Relaxed surfaces of SrNiO3 (R-3m)

Miller indices refer to the conventional cell with roughly a = 5.4 Å, c = 20.8 Å. A slab's termination, or an adsorbate's site, needn't be the most stable one. Unless it was free, the lattice is the bulk crystal's, which may come from another functional.

A (10-17) slab (30 Ni, 90 O and 30 Sr atoms), relaxed in r2SCAN+U with the first 46 atoms held:
150
Lattice="5.3967 0 0 0 25.7919 0 0 0 27.8732" pbc="T T F"
Ni 0 4.712 11.909
Ni 2.698 17.608 11.909
O 1.226 3.475 12.543
O 4.17 3.475 12.543
O 1.472 16.371 12.543
O 3.925 16.371 12.543
Sr 0 7.904 12.689
O 2.698 7.904 12.689
O 0 20.8 12.689
Sr 2.698 20.8 12.689
O 1.226 12.334 12.835
O 4.17 12.334 12.835
O 1.472 25.23 12.835
O 3.925 25.23 12.835
Ni 0 11.097 13.469
Ni 2.698 23.993 13.469
O 0 5.271 13.677
Sr 2.698 5.43 13.691
O 2.698 18.167 13.677
Sr 0 18.326 13.691
Ni 0 3.433 13.937
O 1.349 9.881 13.937
O 4.048 9.881 13.937
Ni 2.698 16.329 13.937
O 1.349 22.777 13.937
O 4.048 22.777 13.937
Sr 2.698 1.436 14.182
O 0 1.594 14.196
Sr 0 14.332 14.182
O 2.698 14.49 14.196
Ni 2.698 8.664 14.404
Ni 0 21.56 14.404
O 1.472 7.427 15.038
O 3.925 7.427 15.038
O 1.226 20.323 15.038
O 4.17 20.323 15.038
O 0 11.857 15.184
Sr 2.698 11.857 15.184
Sr 0 24.753 15.184
O 2.698 24.753 15.184
O 1.226 3.39 15.33
O 4.17 3.39 15.33
O 1.472 16.286 15.33
O 3.925 16.286 15.33
Ni 0 2.153 15.964
Ni 2.698 15.049 15.964
O 0.694 4.436 7.522
O 4.703 4.436 7.522
O 1.989 17.388 7.637
O 3.408 17.388 7.637
O 2.698 0.131 7.826
Sr 2.698 12.661 8.167
O 2.698 10.205 8.38
O 0 22.93 8.39
Ni 2.698 15.902 8.459
Ni 0 3.05 8.581
O 1.344 14.645 8.553
O 4.053 14.645 8.553
Sr 2.698 23.696 8.692
Ni 2.698 8.492 8.852
Ni 0 21.322 8.891
O 2.698 6.668 9.129
Sr 0 6.39 9.238
O 0 19.445 9.166
O 1.365 2.154 9.337
O 4.031 2.154 9.337
Sr 0 10.236 9.3
Sr 2.698 19.202 9.294
Ni 2.698 0.835 9.423
Ni 0 13.739 9.369
O 1.226 12.422 10.044
O 4.171 12.422 10.044
O 0 4.172 10.074
O 1.485 25.334 10.086
O 3.912 25.334 10.086
O 1.396 8.443 10.236
O 4 8.443 10.236
O 2.698 16.685 10.222
O 1.267 21.262 10.221
O 4.13 21.262 10.221
Sr 0 16.801 10.307
Sr 2.698 3.917 10.386
Ni 2.698 7.19 10.911
Ni 0 20.031 10.911
Sr 0 1.334 11.292
O 0 14.274 11.273
O 2.698 1.297 11.366
O 1.331 5.999 11.433
O 4.065 5.999 11.433
Ni 0 12.421 11.442
O 1.335 18.802 11.406
O 4.062 18.802 11.406
Sr 2.698 14.301 11.461
Ni 2.698 25.283 11.451
O 0 10.556 11.684
Sr 0 23.301 11.655
O 2.698 23.398 11.702
Sr 2.698 10.353 11.782
Sr 2.698 22.304 16.091
O 2.698 9.259 16.171
Sr 0 9.356 16.218
O 0 22.101 16.189
O 1.331 0.866 16.441
O 4.065 0.866 16.441
Ni 2.698 7.374 16.422
Sr 2.698 18.356 16.412
Ni 0 20.236 16.431
O 2.698 5.568 16.508
O 1.335 13.855 16.467
O 4.062 13.855 16.467
Sr 0 5.531 16.581
O 0 18.383 16.6
Ni 0 12.626 16.962
Ni 2.698 25.467 16.963
Sr 2.698 2.948 17.487
Sr 0 15.856 17.566
O 1.396 24.214 17.637
O 4 24.214 17.637
O 1.267 11.395 17.652
O 4.13 11.395 17.652
O 2.698 15.972 17.651
O 0 2.693 17.799
O 1.485 7.323 17.787
O 3.912 7.323 17.787
O 1.226 20.235 17.829
O 4.171 20.235 17.829
O 1.365 4.711 18.536
O 4.031 4.711 18.536
Ni 2.698 6.03 18.45
Ni 0 18.918 18.505
Sr 0 0.475 18.635
Sr 2.698 13.455 18.579
Sr 0 22.421 18.573
O 2.698 0.197 18.744
O 0 13.212 18.707
Ni 0 11.335 18.982
Ni 2.698 24.165 19.021
Sr 2.698 8.961 19.181
Ni 0 3.815 19.292
O 1.344 18.012 19.32
O 4.053 18.012 19.32
Ni 2.698 16.755 19.414
O 0 9.728 19.484
O 2.698 22.452 19.493
Sr 2.698 19.996 19.707
O 2.698 6.734 20.047
O 1.989 15.269 20.236
O 3.408 15.269 20.236
O 0.694 2.429 20.351
O 4.703 2.429 20.351

A (01-15) slab (24 Ni, 72 O and 24 Sr atoms), relaxed in r2SCAN+U with the first 44 atoms held:
120
Lattice="5.3967 0 0 0 20.7901 0 0 0 27.7793" pbc="T T F"
O 1.472 9.014 11.911
O 3.925 9.014 11.911
O 1.226 19.409 11.911
O 4.17 19.409 11.911
O 1.349 5.142 12.342
O 4.048 5.142 12.342
Ni 2.698 10.339 12.342
O 1.349 15.537 12.342
O 4.048 15.537 12.342
Ni 0 20.734 12.342
O 1.226 1.27 12.773
O 4.17 1.27 12.773
O 1.472 11.665 12.773
O 3.925 11.665 12.773
Sr 2.698 7.161 13.451
Sr 0 17.556 13.451
Ni 0 5.25 13.641
O 0 7.103 13.6
Ni 2.698 15.645 13.641
O 2.698 17.498 13.6
O 0 3.391 13.89
Sr 2.698 3.391 13.89
Sr 0 13.786 13.89
O 2.698 13.786 13.89
Ni 0 1.532 14.139
Ni 2.698 11.927 14.139
O 2.698 10.073 14.18
O 0 20.468 14.18
Sr 0 10.015 14.328
Sr 2.698 20.41 14.328
O 1.226 5.511 15.006
O 4.17 5.511 15.006
O 1.472 15.906 15.006
O 3.925 15.906 15.006
O 1.349 1.64 15.437
O 4.048 1.64 15.437
Ni 0 6.837 15.437
O 1.349 12.035 15.437
O 4.048 12.035 15.437
Ni 2.698 17.232 15.437
O 1.226 8.163 15.868
O 4.17 8.163 15.868
O 1.472 18.558 15.868
O 3.925 18.558 15.868
O 2.698 20.398 7.062
O 2.698 17.395 7.466
Ni 2.698 18.999 7.949
Sr 0 0.469 8.069
O 0 6.762 8.158
Sr 2.698 6.515 8.297
Sr 0 17.039 8.281
Ni 0 8.408 8.506
O 0.715 12.28 8.573
O 4.682 12.28 8.573
O 1.526 8.94 9.024
O 3.871 8.94 9.024
O 1.442 2.054 9.057
O 3.954 2.054 9.057
Ni 0 13.851 9.159
O 1.313 19.12 9.179
O 4.084 19.12 9.179
Ni 2.698 3.238 9.325
O 1.218 15.19 9.621
O 4.179 15.19 9.621
O 1.499 4.736 9.65
O 3.897 4.736 9.65
O 0 0.217 10.53
Ni 2.698 8.83 10.491
Ni 0 19.166 10.503
Sr 2.698 0.378 10.57
O 2.698 6.924 10.644
O 2.698 10.693 10.562
Sr 0 10.898 10.621
O 0 17.288 10.734
Sr 0 6.713 10.935
Sr 2.698 17.362 10.947
Sr 0 3.056 11.031
Ni 2.698 5.028 11
Ni 0 15.422 10.993
O 2.698 3.195 11.109
O 0 13.538 11.06
Sr 2.698 13.61 11.245
Sr 0 3.566 16.535
O 2.698 3.638 16.72
O 0 13.981 16.67
Sr 2.698 14.121 16.748
Ni 2.698 1.755 16.786
Sr 2.698 10.463 16.844
Ni 0 12.148 16.779
Sr 0 20.605 16.832
O 2.698 20.679 17.046
O 0 10.252 17.135
Sr 2.698 6.279 17.159
O 0 6.484 17.217
Sr 0 16.799 17.209
O 2.698 16.959 17.25
Ni 0 8.346 17.289
Ni 2.698 18.801 17.276
O 1.199 12.44 18.129
O 4.198 12.44 18.129
O 1.481 1.986 18.159
O 3.916 1.986 18.159
Ni 0 13.938 18.455
Ni 2.698 3.325 18.621
O 1.386 18.846 18.6
O 4.011 18.846 18.6
O 1.256 15.122 18.722
O 4.141 15.122 18.722
O 1.172 8.237 18.756
O 4.224 8.237 18.756
O 1.983 4.897 19.207
O 3.413 4.897 19.207
Ni 2.698 8.768 19.273
Sr 2.698 0.137 19.498
Sr 0 10.661 19.482
O 2.698 10.414 19.621
Sr 2.698 16.708 19.71
Ni 0 18.968 19.831
O 0 20.572 20.313
O 0 17.569 20.718

A (10-17) slab (15 Ni, 45 O and 15 Sr atoms), relaxed in r2SCAN+U with the first 37 atoms held:
75
Lattice="5.3967 0 0 -2.6984 12.896 0 0 0 29.4329" pbc="T T F"
O 2.698 11.302 11.962
Sr 0 11.46 11.977
O 1.349 3.015 12.222
O 4.048 3.015 12.222
Ni 2.698 9.463 12.222
Sr 0 7.466 12.467
O 2.698 7.625 12.481
Ni 2.698 1.799 12.689
O 1.472 0.562 13.323
O 3.925 0.562 13.323
O 0 4.992 13.469
Sr 2.698 4.992 13.469
O -1.472 9.421 13.615
O 1.472 9.421 13.615
Ni 2.698 8.184 14.249
O 2.698 2.358 14.457
Sr 0 2.517 14.471
Ni 2.698 0.52 14.716
O -1.349 6.968 14.716
O 1.349 6.968 14.716
Sr 2.698 11.419 14.962
O 0 11.577 14.976
Ni 0 5.751 15.184
O 1.226 4.514 15.818
O 4.17 4.514 15.818
Sr 0 8.944 15.964
O 2.698 8.944 15.964
O 1.472 0.477 16.11
O 3.925 0.477 16.11
Ni 0 12.136 16.744
O 0 6.31 16.952
Sr 2.698 6.469 16.966
Ni 0 4.472 17.211
O -1.349 10.92 17.211
O 1.349 10.92 17.211
Sr 2.698 2.475 17.456
O 0 2.633 17.471
Ni 0 6.392 7.613
O 1.344 5.45 8.28
O 4.052 5.45 8.28
O 2.698 9.646 8.543
Sr 0 10.07 8.775
O 0 7.361 9.057
Ni 0 5.417 9.655
Sr 2.698 7.412 9.7
O -1.429 11.816 9.67
O 1.429 11.816 9.67
O 0 3.616 9.99
Sr 2.698 3.506 10.081
Ni 2.698 10.611 10.109
O -1.424 9.38 10.883
O 1.424 9.38 10.883
Sr 0 0.75 11.003
O 2.698 1.108 11.007
O 1.228 5.464 11.051
O 4.168 5.464 11.051
Ni 0 4.202 11.746
Ni 2.698 9.727 17.668
Sr 0 0.044 18.262
O -1.459 8.485 18.352
O 1.459 8.485 18.352
O 0 12.877 18.433
O 1.226 4.469 18.612
O 4.171 4.469 18.612
Ni 0 3.238 19.262
O 2.698 10.349 19.43
Sr 0 10.443 19.373
Sr 0 6.692 19.569
Ni 2.698 8.53 19.754
O 0.717 1.774 20.093
O 4.68 1.774 20.093
O 2.698 6.64 20.196
O -1.345 8.449 21.105
O 1.345 8.449 21.105
Ni 2.698 7.455 21.731

A (02-27) slab (18 Ni, 54 O and 18 Sr atoms), relaxed in r2SCAN+U with the first 35 atoms held:
90
Lattice="5.3967 0 0 2.6984 17.5627 0 0 0 25.818" pbc="T T F"
O 1.349 0.075 10.791
O 4.048 0.075 10.791
O 2.698 8.857 10.791
Sr 5.397 8.857 10.791
Ni 2.698 7.071 11.364
Sr 2.698 2.259 11.527
O 3.925 11.141 11.516
O 6.869 11.141 11.516
O 5.397 2.227 11.683
O 2.698 5.253 11.731
Ni 2.698 12.522 11.707
Sr 5.397 5.222 11.887
O 3.925 13.903 11.897
O 6.869 13.903 11.897
Ni 5.397 0.41 12.05
O 1.349 7.406 12.623
O 4.048 7.406 12.623
O 2.698 16.187 12.623
Sr 5.397 16.187 12.623
Ni 2.698 14.401 13.195
O 1.226 0.909 13.348
O 4.17 0.909 13.348
Sr 2.698 9.589 13.359
Ni 5.397 2.289 13.539
O 5.397 9.558 13.515
O 2.698 12.584 13.562
O 1.226 3.67 13.729
O 4.17 3.67 13.729
Sr 5.397 12.552 13.719
Ni 5.397 7.741 13.882
Sr 2.698 5.955 14.454
O 5.397 5.955 14.454
O 4.048 14.736 14.454
O 6.746 14.736 14.454
Ni 5.397 4.169 15.027
O 4.683 13.811 7.662
O 6.111 13.811 7.662
O 5.397 8.01 7.828
O 2.698 5.111 7.964
Ni 5.397 15.465 7.983
Ni 5.397 9.729 8.066
O 4.15 16.796 8.245
O 6.644 16.796 8.245
Sr 5.397 5.512 8.333
Sr 2.698 8.086 8.369
Ni 2.698 3.282 8.453
O 2.698 1.524 8.716
O 3.937 10.356 8.766
O 6.856 10.356 8.766
Sr 5.397 1.281 9.043
Ni 5.397 17.325 9.48
O 1.367 3.85 9.683
O 4.03 3.85 9.683
O 5.397 15.453 9.841
Ni 2.698 5.169 9.861
O 2.698 12.508 9.858
Sr 5.397 12.682 9.887
O 1.458 6.591 10.036
O 3.939 6.591 10.036
Sr 2.698 15.451 10.098
Ni 2.698 10.663 10.176
O 4.154 8.174 15.177
O 6.64 8.174 15.177
Sr 2.698 2.122 15.364
O 5.397 2.358 15.377
Ni 5.397 9.606 15.393
Sr 2.698 16.937 15.352
O 5.397 16.876 15.353
O 4.156 10.913 15.511
O 6.637 10.913 15.511
Ni 5.397 15.027 15.798
O 5.397 13.209 16.105
O 1.313 4.492 16.328
O 4.083 4.492 16.328
Sr 2.698 13.519 16.556
Sr 5.397 6.753 16.876
Ni 5.397 11.545 16.945
O 4.191 15.613 17.023
O 6.602 15.613 17.023
Ni 5.397 17.055 17.127
O 1.465 0.78 17.195
O 3.932 0.78 17.195
O 5.397 9.598 17.235
Sr 2.698 9.832 17.267
Ni 2.698 4.876 17.495
O 2.698 6.581 17.561
Sr 5.397 2.503 17.851
O 3.992 11.824 17.922
O 6.802 11.824 17.922
O 2.698 3.676 18.631

A (1 0 -1 10) slab (18 Ni, 54 O and 18 Sr atoms), relaxed in r2SCAN+U with the first 34 atoms held:
90
Lattice="5.3967 0 0 0 17.0319 0 0 0 26.7638" pbc="T T F"
O 1.472 8.678 11.508
O 3.925 8.678 11.508
O 0 14.571 11.487
Sr 2.698 14.73 11.478
Ni 2.698 1.003 11.709
O 0 4.275 12.013
Sr 2.698 4.275 12.013
Ni 0 12.791 12.013
Ni 2.698 7.547 12.317
Sr 2.698 10.851 12.548
O 0 11.01 12.539
O 1.472 16.904 12.517
O 3.925 16.904 12.517
O 1.349 6.412 12.957
O 4.048 6.412 12.957
O 2.698 1.815 13.376
Sr 0 1.974 13.367
O 1.226 12.953 13.397
O 4.17 12.953 13.397
Ni 0 5.278 13.598
Ni 2.698 0.034 13.902
Sr 0 8.55 13.902
O 2.698 8.55 13.902
Ni 0 11.822 14.205
O 1.226 4.147 14.406
O 4.17 4.147 14.406
Sr 0 15.126 14.437
O 2.698 15.285 14.428
O 1.349 10.687 14.846
O 4.048 10.687 14.846
O 1.472 0.196 15.286
O 3.925 0.196 15.286
O 0 6.09 15.264
Sr 2.698 6.249 15.255
O 3.621 4.042 7.085
Ni 2.693 9.01 7.794
O 1.606 0.001 7.936
Ni 4.958 4.004 8.147
Sr 2.568 5.889 8.286
O 0.011 12.388 8.364
Sr 2.532 2.194 8.649
Sr 2.766 12.592 8.57
O 5.251 2.279 8.738
O 3.906 8.072 8.657
O 1.425 8.164 8.678
Ni 2.626 15.902 8.69
O 4.172 14.828 8.906
O 1.574 14.586 9.239
O 1.016 4.379 9.289
O 2.733 10.274 9.541
O 3.994 4.364 9.691
Ni 5.389 13.643 9.733
Sr 0.022 10.37 9.912
Ni 2.693 8.492 10.093
Sr 0.062 16.893 10.147
O 2.957 16.987 10.091
Ni 5.342 3.211 10.373
O 4.149 12.612 10.649
O 2.67 6.691 10.652
O 1.226 12.536 10.679
Sr 5.366 6.539 10.777
O 1.509 2.239 10.905
O 4.256 1.978 11.192
Ni 2.722 9.594 15.525
Sr 2.697 12.849 15.738
Ni 5.395 4.306 15.807
O 5.287 12.793 15.874
Sr 2.712 2.403 16.213
O 1.449 8.45 16.192
Ni 2.726 16.145 16.16
O 0.007 2.496 16.404
O 3.915 8.474 16.391
O 4.268 15.204 16.752
O 1.511 14.916 16.948
O 2.629 10.427 17.147
O 4.166 4.44 17.183
O 1.209 4.463 17.19
Sr 5.371 10.505 17.19
Ni 0.028 13.924 17.33
Sr 0.095 0.124 17.615
O 2.715 0.271 17.564
Ni 2.415 8.541 17.683
Sr 5.333 6.75 17.83
O 2.601 6.831 17.942
Ni 0.006 3.356 18.022
O 0.618 12.654 18.522
O 4.625 12.708 18.466
O 0.998 8.771 18.686
O 4.733 2.06 19.147
O 0.751 2.165 19.164

A (1 0 -1 10) slab (18 Ni, 54 O and 18 Sr atoms), relaxed in r2SCAN+U with the first 32 atoms held:
90
Lattice="5.3967 0 0 0 17.0319 0 0 0 26.7332" pbc="T T F"
O 1.349 6.412 11.478
O 4.048 6.412 11.478
O 2.698 1.815 11.896
Sr 0 1.974 11.887
O 1.226 12.953 11.918
O 4.17 12.953 11.918
Ni 0 5.278 12.118
Ni 2.698 0.034 12.422
Sr 0 8.55 12.422
O 2.698 8.55 12.422
Ni 0 11.822 12.726
O 1.226 4.147 12.927
O 4.17 4.147 12.927
O 2.698 15.285 12.948
Sr 0 15.126 12.957
O 1.349 10.687 13.367
O 4.048 10.687 13.367
O 1.472 0.196 13.807
O 3.925 0.196 13.807
O 0 6.09 13.785
Sr 2.698 6.249 13.776
Ni 2.698 9.553 14.007
Ni 0 4.309 14.311
O 0 12.825 14.311
Sr 2.698 12.825 14.311
Ni 2.698 16.097 14.615
Sr 2.698 2.369 14.846
O 0 2.528 14.837
O 1.472 8.422 14.815
O 3.925 8.422 14.815
O 1.349 14.962 15.255
O 4.048 14.962 15.255
O 0.001 14.976 7.232
O 2.695 10.083 7.958
Ni 0.001 13.716 8.276
O 1.194 4.384 8.379
O 4.203 4.385 8.383
Ni 2.698 8.519 8.62
Sr 0.001 10.388 8.577
O 2.699 16.725 8.774
Sr 0.001 17.002 8.753
Ni 0 3.313 9.047
O 2.699 6.746 9.142
O 1.194 12.564 9.118
O 4.204 12.566 9.118
Sr 0.001 6.389 9.247
O 1.287 1.946 9.508
O 4.113 1.946 9.511
O 1.403 8.669 9.923
O 3.992 8.669 9.925
O 0.001 14.568 9.886
Ni 2.699 0.898 10.153
Sr 2.698 14.706 10.193
Sr 2.699 4.102 10.419
Ni 0 12.794 10.516
O 0.005 4.053 10.66
Ni 2.698 7.504 10.792
O 0 11.01 11.023
Sr 2.698 10.838 11.102
O 1.459 16.832 11.076
O 3.938 16.832 11.077
Sr 0 10.537 15.632
O 1.24 4.543 15.656
O 4.157 4.543 15.657
O 2.699 10.364 15.71
Ni 0 13.871 15.941
O 2.703 0.29 16.074
Ni 2.699 8.581 16.217
Sr 0.001 0.241 16.314
Sr 0 6.669 16.54
Ni 0.001 3.445 16.58
O 2.7 6.807 16.848
O 1.294 12.705 16.808
O 4.102 12.706 16.81
O 1.414 2.397 17.222
O 3.985 2.397 17.225
Sr 2.699 14.985 17.486
O 1.505 8.809 17.615
O 3.892 8.811 17.615
O 0 14.629 17.591
Ni 2.699 1.03 17.686
Sr 2.699 4.373 17.98
O 0.001 4.65 17.959
Ni 0 12.856 18.113
Sr 2.699 10.987 18.156
O 1.504 16.99 18.351
O 3.893 16.991 18.354
Ni 2.699 7.659 18.458
O 5.394 11.292 18.775
O 2.699 6.399 19.501

A (1 0 -1 10) slab (18 Ni, 54 O and 18 Sr atoms), relaxed in r2SCAN+U with the first 34 atoms held:
90
Lattice="5.3967 0 0 0 17.0319 0 0 0 26.4293" pbc="T T F"
Ni 0 5.278 11.174
Ni 2.698 0.034 11.478
Sr 0 8.55 11.478
O 2.698 8.55 11.478
Ni 0 11.822 11.782
O 1.226 4.147 11.982
O 4.17 4.147 11.982
Sr 0 15.126 12.013
O 2.698 15.285 12.004
O 1.349 10.687 12.422
O 4.048 10.687 12.422
O 0 6.09 12.841
Sr 2.698 6.249 12.832
O 1.472 0.196 12.862
O 3.925 0.196 12.862
Ni 2.698 9.553 13.063
Ni 0 4.309 13.367
O 0 12.825 13.367
Sr 2.698 12.825 13.367
Ni 2.698 16.097 13.67
Sr 2.698 2.369 13.902
O 0 2.528 13.893
O 1.472 8.422 13.871
O 3.925 8.422 13.871
O 1.349 14.962 14.311
O 4.048 14.962 14.311
O 2.698 10.365 14.729
Sr 0 10.524 14.72
O 1.226 4.471 14.751
O 4.17 4.471 14.751
Ni 0 13.828 14.952
Sr 0 0.068 15.255
O 2.698 0.068 15.255
Ni 2.698 8.584 15.255
Ni 2.698 8.527 7.769
O 2.698 16.607 7.856
O 2.698 6.799 8.037
Sr 0 16.634 8.032
O 1.4 1.874 8.248
O 3.997 1.874 8.248
Sr 0 6.693 8.418
O 1.41 12.504 8.498
O 3.987 12.504 8.498
Ni 0 2.764 8.688
O 1.381 8.683 9.018
O 4.016 8.683 9.018
Ni 2.698 0.837 9.183
O 0 14.571 9.18
Sr 2.698 14.516 9.368
O 0 4.358 9.463
Ni 0 12.769 9.457
Sr 2.698 4.144 9.95
Ni 2.698 7.593 9.876
Sr 2.698 10.928 10.112
O 1.448 16.893 10.135
O 3.949 16.893 10.135
O 0 10.969 10.179
O 1.367 6.347 10.468
O 4.03 6.347 10.468
O 2.698 1.841 10.9
O 1.222 12.942 11.021
O 4.175 12.942 11.021
Sr 0 1.706 11.462
Sr 0 6.879 15.31
Ni 0 3.32 15.579
O 2.698 6.737 15.68
O 1.228 12.701 15.683
O 4.169 12.701 15.683
O 1.34 2.203 16.135
O 4.057 2.203 16.135
O 0 14.63 16.571
O 1.497 8.612 16.659
O 3.9 8.612 16.659
Sr 2.698 14.856 16.828
Ni 2.698 1.011 16.979
Sr 2.698 4.147 17.012
Ni 0 12.781 17.227
O 0 4.133 17.339
O 0 10.989 17.278
Sr 2.698 11.046 17.345
Ni 2.698 7.416 17.375
O 1.418 16.969 17.553
O 3.979 16.969 17.553
Ni 0 5.715 18.067
O 1.405 13 18.185
O 3.992 13 18.185
O 1.549 6.34 18.299
O 3.848 6.34 18.299
Sr 0 1.675 18.411
O 2.698 2.081 18.436

A (0001) slab (6 Ni, 18 O and 6 Sr atoms), relaxed in r2SCAN+U with the first 10 atoms held:
30
Lattice="5.3967 0 0 -2.6984 4.6737 0 0 0 28.0428" pbc="T T F"
Ni 0 3.116 12.186
O 0 1.7 13.387
O -1.226 3.824 13.387
O 1.226 3.824 13.387
Sr 2.698 1.558 13.459
Ni 0 3.116 14.583
Sr 0 0 15.628
O 2.698 0 15.628
O -1.349 2.337 15.628
O 1.349 2.337 15.628
Ni 0 0 8.527
O 0 1.707 8.543
O -1.22 3.82 8.543
O 1.22 3.82 8.543
Sr 2.698 1.558 9.07
Ni 0 3.116 9.756
O -1.242 2.398 10.979
O 1.242 2.398 10.979
O 0 4.55 10.979
Sr 0 0 11.513
Ni 2.698 1.558 16.725
O 1.46 0.843 17.862
O 3.937 0.843 17.862
O 2.698 2.988 17.862
Sr 0 3.116 17.94
Ni 2.698 1.558 19.133
Sr 0 0 20.186
O 2.698 0.083 20.165
O 1.421 2.295 20.165
O 3.975 2.295 20.165
